Relaxed structures from a DFT study of these cases:
- an antiparallel bilayer of ZrSe2 in AbC AcB stacking; under a vertical pressure of 1 GPa, sites lettered from the bottom, anions in capitals
- an antiparallel bilayer of ZrSe2 midway between AbC AcB and AbC BaC stacking; under a vertical pressure of 1 GPa, sites lettered from the bottom, anions in capitals
- an antiparallel bilayer of ZrSe2 in AbC CbA stacking; under a vertical pressure of 1 GPa, sites lettered from the bottom, anions in capitals
- an antiparallel bilayer of ZrSe2 sliding from AbC AcB to AbC BaC stacking; under a vertical pressure of 1 GPa, sites lettered from the bottom, anions in capitals
- an antiparallel bilayer of ZrSe2 with its upper layer shifted 1/6 of the cell's long diagonal from AbC CbA stacking; under a vertical pressure of 1 GPa, sites lettered from the bottom, anions in capitals
- an antiparallel bilayer of ZrSe2 with its upper layer shifted 5/12 of the cell's long diagonal from AbC CbA stacking; under a vertical pressure of 1 GPa, sites lettered from the bottom, anions in capitals

They can include metastable forms, forms that only their symmetry keeps from distorting, and reference structures, such as a clean host or a free molecule. Many lattices were held, and may come from another functional.

A free-standing sheet (4 Se and 2 Zr atoms), relaxed in r2SCAN+rVV10 under a vertical pressure of 1 GPa:
6
Lattice="3.2835 -1.8957 0 3.2835 1.8957 0 0 0 24" pbc="T T F"
Se 0 0 7.124
Zr 2.189 0 8.685
Se 4.378 0 10.246
Se 4.378 0 13.754
Zr 2.189 0 15.315
Se 0 0 16.876

A free-standing sheet (4 Se and 2 Zr atoms), relaxed in r2SCAN+rVV10 with the layers' lateral shift held under a vertical pressure of 1 GPa:
6
Lattice="3.2835 -1.8957 0 3.2835 1.8957 0 0 0 24" pbc="T T F"
Se 0.001 0 7.23
Zr 2.194 0 8.792
Se 4.371 0 10.354
Se 5.48 0 13.646
Zr 3.277 0 15.208
Se 1.093 0 16.769

A free-standing sheet (4 Se and 2 Zr atoms), relaxed in r2SCAN+rVV10 under a vertical pressure of 1 GPa:
6
Lattice="3.2835 -1.8957 0 3.2835 1.8957 0 0 0 24" pbc="T T F"
Se 0 0 7.363
Zr 2.189 0 8.924
Se 4.378 0 10.487
Se 0 0 13.512
Zr 4.378 0 15.076
Se 2.189 0 16.637

A free-standing sheet (4 Se and 2 Zr atoms), relaxed in r2SCAN+rVV10 with the layers' lateral shift held under a vertical pressure of 1 GPa:
6
Lattice="3.2835 -1.8957 0 3.2835 1.8957 0 0 0 24" pbc="T T F"
Se 6.566 0 7.343
Zr 2.189 0 8.905
Se 4.38 0 10.468
Se 0.544 0 13.532
Zr 4.928 0 15.096
Se 2.736 0 16.656

A free-standing sheet (4 Se and 2 Zr atoms), relaxed in r2SCAN+rVV10 with the layers' lateral shift held under a vertical pressure of 1 GPa:
6
Lattice="3.2835 -1.8957 0 3.2835 1.8957 0 0 0 24" pbc="T T F"
Se 0 0 7.326
Zr 2.19 0 8.887
Se 4.377 0 10.45
Se 1.094 0 13.55
Zr 5.473 0 15.113
Se 3.283 0 16.674

A free-standing sheet (4 Se and 2 Zr atoms), relaxed in rev-vdW-DF2 under a vertical pressure of 1 GPa:
6
Lattice="3.2635 -1.8842 0 3.2635 1.8842 0 0 0 24" pbc="T T F"
Se 0 0 7.126
Zr 2.176 0 8.711
Se 4.351 0 10.293
Se 4.351 0 13.707
Zr 2.176 0 15.289
Se 0 0 16.874

A free-standing sheet (4 Se and 2 Zr atoms), relaxed in rev-vdW-DF2 with the layers' lateral shift held under a vertical pressure of 1 GPa:
6
Lattice="3.2635 -1.8842 0 3.2635 1.8842 0 0 0 24" pbc="T T F"
Se 0.001 0 7.23
Zr 2.181 0 8.814
Se 4.345 0 10.398
Se 5.447 0 13.602
Zr 3.256 0 15.186
Se 1.088 0 16.77

A free-standing sheet (4 Se and 2 Zr atoms), relaxed in rev-vdW-DF2 under a vertical pressure of 1 GPa:
6
Lattice="3.2635 -1.8842 0 3.2635 1.8842 0 0 0 24" pbc="T T F"
Se 0 0 7.361
Zr 2.176 0 8.944
Se 4.351 0 10.531
Se 0 0 13.469
Zr 4.351 0 15.057
Se 2.176 0 16.639

A free-standing sheet (4 Se and 2 Zr atoms), relaxed in rev-vdW-DF2 with the layers' lateral shift held under a vertical pressure of 1 GPa:
6
Lattice="3.2635 -1.8842 0 3.2635 1.8842 0 0 0 24" pbc="T T F"
Se 6.526 0 7.339
Zr 2.176 0 8.923
Se 4.353 0 10.51
Se 0.54 0 13.49
Zr 4.9 0 15.078
Se 2.719 0 16.66

A free-standing sheet (4 Se and 2 Zr atoms), relaxed in rev-vdW-DF2 with the layers' lateral shift held under a vertical pressure of 1 GPa:
6
Lattice="3.2635 -1.8842 0 3.2635 1.8842 0 0 0 24" pbc="T T F"
Se 6.526 0 7.322
Zr 2.179 0 8.906
Se 4.35 0 10.492
Se 1.086 0 13.508
Zr 5.442 0 15.094
Se 3.262 0 16.678

A free-standing sheet (4 Se and 2 Zr atoms), relaxed in optB86b-vdW under a vertical pressure of 1 GPa:
6
Lattice="3.2589 -1.8815 0 3.2589 1.8815 0 0 0 24" pbc="T T F"
Se 0 0 7.121
Zr 2.173 0 8.708
Se 4.345 0 10.292
Se 4.345 0 13.708
Zr 2.173 0 15.292
Se 0 0 16.879

A free-standing sheet (4 Se and 2 Zr atoms), relaxed in optB86b-vdW with the layers' lateral shift held under a vertical pressure of 1 GPa:
6
Lattice="3.2589 -1.8815 0 3.2589 1.8815 0 0 0 24" pbc="T T F"
Se 0.001 0 7.224
Zr 2.178 0 8.81
Se 4.339 0 10.396
Se 5.439 0 13.604
Zr 3.252 0 15.19
Se 1.086 0 16.776

A free-standing sheet (4 Se and 2 Zr atoms), relaxed in optB86b-vdW under a vertical pressure of 1 GPa:
6
Lattice="3.2589 -1.8815 0 3.2589 1.8815 0 0 0 24" pbc="T T F"
Se 0 0 7.354
Zr 2.173 0 8.94
Se 4.345 0 10.529
Se 0 0 13.471
Zr 4.345 0 15.061
Se 2.173 0 16.645

A free-standing sheet (4 Se and 2 Zr atoms), relaxed in optB86b-vdW with the layers' lateral shift held under a vertical pressure of 1 GPa:
6
Lattice="3.2589 -1.8815 0 3.2589 1.8815 0 0 0 24" pbc="T T F"
Se 6.516 0 7.333
Zr 2.173 0 8.919
Se 4.346 0 10.508
Se 0.539 0 13.492
Zr 4.893 0 15.082
Se 2.715 0 16.667

A free-standing sheet (4 Se and 2 Zr atoms), relaxed in optB86b-vdW with the layers' lateral shift held under a vertical pressure of 1 GPa:
6
Lattice="3.2589 -1.8815 0 3.2589 1.8815 0 0 0 24" pbc="T T F"
Se 6.517 0 7.315
Zr 2.175 0 8.901
Se 4.344 0 10.49
Se 1.085 0 13.51
Zr 5.434 0 15.099
Se 3.258 0 16.685

A free-standing sheet (4 Se and 2 Zr atoms), relaxed in LDA under a vertical pressure of 1 GPa:
6
Lattice="3.2124 -1.8547 0 3.2124 1.8547 0 0 0 24" pbc="T T F"
Se 0 0 7.219
Zr 2.142 0 8.789
Se 4.283 0 10.356
Se 4.283 0 13.644
Zr 2.142 0 15.211
Se 0 0 16.781

A free-standing sheet (4 Se and 2 Zr atoms), relaxed in LDA with the layers' lateral shift held under a vertical pressure of 1 GPa:
6
Lattice="3.2124 -1.8547 0 3.2124 1.8547 0 0 0 24" pbc="T T F"
Se 0 0 7.319
Zr 2.146 0 8.888
Se 4.279 0 10.458
Se 5.359 0 13.542
Zr 3.206 0 15.112
Se 1.071 0 16.681

A free-standing sheet (4 Se and 2 Zr atoms), relaxed in LDA under a vertical pressure of 1 GPa:
6
Lattice="3.2124 -1.8547 0 3.2124 1.8547 0 0 0 24" pbc="T T F"
Se 0 0 7.448
Zr 2.142 0 9.016
Se 4.283 0 10.591
Se 0 0 13.409
Zr 4.283 0 14.985
Se 2.142 0 16.551

A free-standing sheet (4 Se and 2 Zr atoms), relaxed in LDA with the layers' lateral shift held under a vertical pressure of 1 GPa:
6
Lattice="3.2124 -1.8547 0 3.2124 1.8547 0 0 0 24" pbc="T T F"
Se 6.423 0 7.428
Zr 2.143 0 8.996
Se 4.283 0 10.571
Se 0.532 0 13.429
Zr 4.823 0 15.005
Se 2.676 0 16.571

A free-standing sheet (4 Se and 2 Zr atoms), relaxed in LDA with the layers' lateral shift held under a vertical pressure of 1 GPa:
6
Lattice="3.2124 -1.8547 0 3.2124 1.8547 0 0 0 24" pbc="T T F"
Se 6.423 0 7.41
Zr 2.145 0 8.978
Se 4.281 0 10.552
Se 1.069 0 13.448
Zr 5.358 0 15.022
Se 3.211 0 16.59

A free-standing sheet (4 Se and 2 Zr atoms), relaxed in r2SCAN+rVV10 with the layers' lateral shift held under a vertical pressure of 1 GPa:
6
Lattice="3.2835 -1.8957 0 3.2835 1.8957 0 0 0 24" pbc="T T F"
Se 3.283 1.893 7.284
Zr 2.19 -0.003 8.846
Se 4.377 0.006 10.408
Se 1.094 0.468 13.592
Zr 5.474 0.477 15.154
Se 3.283 0.477 16.716
